Relaxed crystal structures

AgZn2AlSe4 (I-42m), relaxed in r2SCAN:
{"group": "I-42m", "cell": {"a": 5.812, "c": 11.207}, "sites": [["Ag", "2a", 0, 0, 0], ["Al", "2b", 0, 0, 0.5], ["Zn", "4d", 0, 0.5, 0.25], ["Se", "8i", 0.2671, 0.2671, 0.1286]]}

Zn3AlAsSe3 (C2221), relaxed in r2SCAN:
{"group": "C222_1", "cell": {"a": 11.3, "b": 11.357, "c": 5.676}, "sites": [["Al", "4a", 0.1198, 0, 0], ["Zn", "4a", 0.6252, 0, 0], ["Zn", "8c", 0.3803, 0.2547, 0.0016], ["As", "4b", 0, 0.1247, 0.25], ["Se", "4b", 0, 0.6236, 0.25], ["Se", "8c", 0.25, 0.3757, 0.2608]]}

Zn2AlSbSe2 (Imm2), relaxed in r2SCAN:
{"group": "Imm2", "cell": {"a": 12.329, "b": 4.175, "c": 5.809}, "sites": [["Al", "2a", 0, 0, 0], ["Sb", "2b", 0, 0.5, 0.2662], ["Zn", "4c", 0.3306, 0, 0.0269], ["Se", "4c", 0.1675, 0, 0.7727]]}

Zn2AlSbSe2 (C222), relaxed in r2SCAN:
{"group": "C222", "cell": {"a": 17.719, "b": 5.86, "c": 5.782}, "sites": [["Al", "4k", 0.25, 0.25, 0.736], ["Zn", "8l", 0.0786, 0.2497, 0.2456], ["Sb", "4e", 0.3356, 0, 0], ["Se", "2a", 0, 0, 0], ["Se", "2c", 0.5, 0, 0.5], ["Se", "4f", 0.1659, 0, 0.5]]}

Zn9Al4Sb4Se9 (I-4), relaxed in r2SCAN:
{"group": "I-4", "cell": {"a": 14.835, "c": 5.849}, "sites": [["Zn", "2a", 0, 0, 0], ["Zn", "8g", 0.8061, 0.0366, 0.5217], ["Zn", "8g", 0.6138, 0.0755, 0.0023], ["Al", "8g", 0.8523, 0.2288, -0.0057], ["Sb", "8g", 0.7325, 0.1505, 0.2526], ["Se", "2d", 0, 0.5, 0.75], ["Se", "8g", 0.9273, 0.1137, 0.7505], ["Se", "8g", 0.9598, 0.3095, 0.2397]]}

Zn4Al2SbAsSe4 (C2), relaxed in r2SCAN:
{"group": "C2", "cell": {"a": 5.762, "b": 17.421, "c": 5.712, "beta": 90.37}, "sites": [["Al", "4c", 0.2594, 0.2461, 0.7496], ["Zn", "4c", 0.2597, 0.0839, 0.2334], ["Zn", "4c", 0.251, 0.4221, 0.2526], ["Sb", "2a", 0, 0.3349, 0], ["As", "2a", 0, 0.6658, 0], ["Se", "2a", 0, 0.0018, 0], ["Se", "2b", 0, 0.5038, 0.5], ["Se", "2b", 0, 0.1647, 0.5], ["Se", "2b", 0, 0.8305, 0.5]]}

Zn4GaAlAs2Se4 (C2), relaxed in r2SCAN:
{"group": "C2", "cell": {"a": 12.683, "b": 5.684, "c": 8.004, "beta": 108.4}, "sites": [["Al", "2a", 0, 0, 0], ["Ga", "2b", 0, 0.013, 0.5], ["As", "4c", -0.0004, 0.2446, 0.2475], ["Zn", "4c", 0.3388, 0.9962, 0.1708], ["Zn", "4c", 0.3389, 0.9943, 0.668], ["Se", "4c", 0.1657, 0.7541, 0.0831], ["Se", "4c", 0.166, 0.7553, 0.5827]]}

Zn6In2AlAs3Se6 (Imm2), relaxed in r2SCAN:
{"group": "Imm2", "cell": {"a": 12.258, "b": 12.308, "c": 5.746}, "sites": [["Al", "2a", 0, 0, -0.0007], ["In", "4d", 0, 0.3309, 0.01], ["As", "4d", 0, 0.1561, 0.2544], ["As", "2b", 0, 0.5, 0.2727], ["Zn", "4c", 0.3332, 0, 0.996], ["Zn", "8e", 0.3382, 0.335, 0.9916], ["Se", "4c", 0.1644, 0, 0.7521], ["Se", "8e", 0.1744, 0.3325, 0.7374]]}

Zn4InAlAs2Se4 (C2), relaxed in r2SCAN:
{"group": "C2", "cell": {"a": 12.847, "b": 5.732, "c": 8.158, "beta": 108.43}, "sites": [["Al", "2a", 0, 0, 0], ["In", "2b", 0, 0.0101, 0.5], ["As", "4c", -0.0024, 0.2546, 0.2346], ["Zn", "4c", 0.3357, 0.9949, 0.1648], ["Zn", "4c", 0.3388, 0.9902, 0.6726], ["Se", "4c", 0.165, 0.7548, 0.0825], ["Se", "4c", 0.1743, 0.7339, 0.5869]]}
